Relaxed structures: Fm-3m Ar(100) on P21/c La2Si2O7(011)

6 cells of Ar(100) on 1 of La2Si2O7(011), with [001] along [100]; the film is strained by +4.8% and +1.6% in the plane and −4.5% along its normal. The learned potential PET-MAD placed the film on the substrate, for up to three pairs of terminations. DFT then relaxed up to 6 Å on each side of the interface, with the rest of the substrate held and the rest of the film rigid, and the same atoms of each slab alone.

The interface (Ar42La24O84Si24), relaxed in r2SCAN+rVV10:
174
Lattice="5.4243 0 0 -0.0936 15.7818 0 0 0 53.76" pbc="T T F"
La 4.159 8.813 7.369
La 4.361 2.788 7.574
O 2.598 10.458 7.586
O 1.254 2.454 7.802
O -0.059 10.707 7.945
O 0.51 7.665 8.028
O 4.003 0.796 8.187
La 3.93 12.674 8.578
Si 1.398 10.665 8.679
O 2.923 4.249 8.773
O 0.158 4.462 8.845
O 3.037 7.548 8.893
Si 1.486 3.535 8.977
Si 1.482 7.847 9.319
O 5.3 14.545 9.253
O 1.75 12.05 9.411
Si 4.056 15.571 9.435
O 2.789 14.564 9.568
O 1.398 9.43 9.748
La 4.201 5.778 10.22
O 1.453 2.929 10.52
O 0.997 6.945 10.552
O 4.534 12.316 10.665
O 4.272 0.711 10.783
La 1.281 13.653 11.159
O 3.96 10.018 11.739
Si 1.524 3.777 11.907
O 2.748 4.847 11.905
O 3.736 7.356 11.992
Si 4.138 11.605 12.052
O 0.158 4.639 12.186
Si 4.211 0.273 12.333
Si 3.972 8.756 12.729
O 2.79 12.223 12.718
O -0.082 15.005 12.683
O 2.753 15.262 12.76
La 1.401 6.818 12.884
O -0.044 11.924 13.048
O 1.871 2.879 13.198
O 4.497 1.539 13.289
O 5.337 8.669 13.624
O 2.748 8.839 13.832
La 4.075 3.812 14.023
La 1.358 0.878 14.182
La 4.066 13.662 14.456
La 1.349 10.728 14.615
O 2.677 5.701 14.807
O 0.087 5.87 15.014
O 0.927 13.001 15.349
O 3.553 11.661 15.441
O 0.044 2.616 15.59
La 4.023 7.722 15.755
O 2.634 2.317 15.921
Si 1.452 5.784 15.91
O 2.578 15.059 15.879
O -0.011 15.317 15.955
Si 1.214 14.267 16.304
O 5.299 9.881 16.412
Si 1.278 2.92 16.602
O 1.738 7.153 16.71
Si 3.943 10.743 16.705
O 2.71 9.691 16.815
O 1.448 4.509 16.911
La 4.108 0.986 17.395
O 0.888 2.108 17.938
O 1.217 13.835 17.867
O 4.537 7.585 17.981
O 4.113 11.64 18.052
La 1.317 8.707 18.523
O 3.976 5.184 19.007
O 2.715 0.002 19.103
O 3.686 2.54 19.209
Si 1.388 14.732 19.213
Si 4.147 6.773 19.316
O 0.031 15.594 19.507
Si 4.117 11.208 19.615
Si 3.973 3.909 20.009
O 2.79 7.377 19.998
O 5.342 10.158 19.963
O 2.753 10.415 20.04
La 1.401 1.971 20.164
O 5.38 7.077 20.328
O 1.778 13.814 20.478
O 4.404 12.474 20.569
O 5.337 3.823 20.904
O 2.748 3.993 21.112
La 3.982 14.747 21.303
La 1.264 11.813 21.462
La 4.066 8.816 21.736
La 1.349 5.881 21.895
O 2.677 0.854 22.087
O 0.087 1.024 22.294
O 0.927 8.154 22.63
O 3.553 6.814 22.721
O -0.049 13.551 22.87
La 4.023 2.875 23.035
Si 1.448 0.946 23.168
O 2.578 10.213 23.159
O -0.003 10.469 23.207
O 2.525 13.242 23.235
Si 1.213 9.419 23.583
O 5.269 5.06 23.749
O 1.686 2.354 23.9
Si 1.179 13.886 23.878
O 2.686 4.84 24.013
Si 3.9 5.922 24.017
O 1.371 15.478 24.187
La 4.043 11.831 24.725
O 1.137 8.972 25.139
O 0.747 13.189 25.262
O 4.425 2.742 25.394
O 3.947 6.77 25.41
La 1.23 3.917 25.665
O 4.097 0.278 26.278
O 2.545 10.904 26.322
Si 1.278 9.902 26.482
O 3.538 13.434 26.48
Si 3.937 1.874 26.656
O 0.035 10.93 26.677
Si 3.94 6.148 26.944
O 2.362 2.141 27.021
O 5.282 5.244 27.059
O 2.522 5.394 27.153
La 1.393 12.783 27.331
Si 3.911 14.771 27.279
O 1.435 8.928 27.757
O 4.863 2.112 27.974
O 4.144 7.217 28.142
O -0.083 14.656 28.058
La 1.091 6.896 28.289
O 2.704 14.962 28.367
La 1.203 0.832 28.472
Ar 4.73 10.05 30.065
Ar 5.136 4.913 30.771
Ar 2.156 12.559 30.816
Ar 2.549 2.513 30.964
Ar 2.409 7.596 31.214
Ar 4.846 15.43 31.18
Ar 4.956 12.653 33.425
Ar 5.114 2.336 33.529
Ar 5.063 7.546 33.539
Ar 2.209 15.386 33.514
Ar 2.36 4.915 33.57
Ar 2.286 10.179 33.561
Ar 2.349 2.265 36.043
Ar 5.046 4.896 36.043
Ar 2.318 7.526 36.043
Ar 5.015 10.156 36.043
Ar 2.287 12.787 36.043
Ar 4.983 15.417 36.043
Ar 5.061 2.265 38.516
Ar 2.333 4.896 38.516
Ar 5.03 7.526 38.516
Ar 2.302 10.156 38.516
Ar 4.999 12.787 38.516
Ar 2.271 15.417 38.516
Ar 2.349 2.265 40.988
Ar 5.046 4.896 40.988
Ar 2.318 7.526 40.988
Ar 5.015 10.156 40.988
Ar 2.287 12.787 40.988
Ar 4.983 15.417 40.988
Ar 5.054 2.253 43.595
Ar 2.326 4.884 43.595
Ar 5.023 7.514 43.595
Ar 2.295 10.144 43.595
Ar 4.992 12.774 43.595
Ar 2.264 15.405 43.595
Ar 2.336 2.255 46.241
Ar 5.032 4.885 46.241
Ar 2.305 7.515 46.241
Ar 5.001 10.146 46.241
Ar 2.273 12.776 46.241
Ar 4.97 15.406 46.241

The strained slab of Fm-3m Ar(100) alone (Ar42), relaxed in r2SCAN+rVV10:
42
Lattice="5.4243 0 0 -0.0936 15.7818 0 0 0 28.8" pbc="T T F"
Ar 2.34 2.253 6.674
Ar 5.037 4.883 6.674
Ar 2.309 7.513 6.674
Ar 5.005 10.144 6.674
Ar 2.278 12.774 6.674
Ar 4.974 15.404 6.674
Ar 5.058 2.252 9.32
Ar 2.331 4.883 9.32
Ar 5.027 7.513 9.32
Ar 2.299 10.143 9.32
Ar 4.996 12.774 9.32
Ar 2.268 15.404 9.32
Ar 2.354 2.263 11.928
Ar 5.051 4.894 11.928
Ar 2.323 7.524 11.928
Ar 5.019 10.154 11.928
Ar 2.292 12.785 11.928
Ar 4.988 15.415 11.928
Ar 5.066 2.263 14.4
Ar 2.338 4.894 14.4
Ar 5.035 7.524 14.4
Ar 2.307 10.154 14.4
Ar 5.004 12.785 14.4
Ar 2.276 15.415 14.4
Ar 2.354 2.263 16.873
Ar 5.051 4.894 16.873
Ar 2.323 7.524 16.873
Ar 5.019 10.154 16.873
Ar 2.292 12.785 16.873
Ar 4.988 15.415 16.873
Ar 5.059 2.251 19.48
Ar 2.331 4.882 19.48
Ar 5.028 7.512 19.48
Ar 2.3 10.142 19.48
Ar 4.996 12.773 19.48
Ar 2.269 15.403 19.48
Ar 2.341 2.253 22.126
Ar 5.037 4.883 22.126
Ar 2.309 7.513 22.126
Ar 5.006 10.144 22.126
Ar 2.278 12.774 22.126
Ar 4.975 15.404 22.126
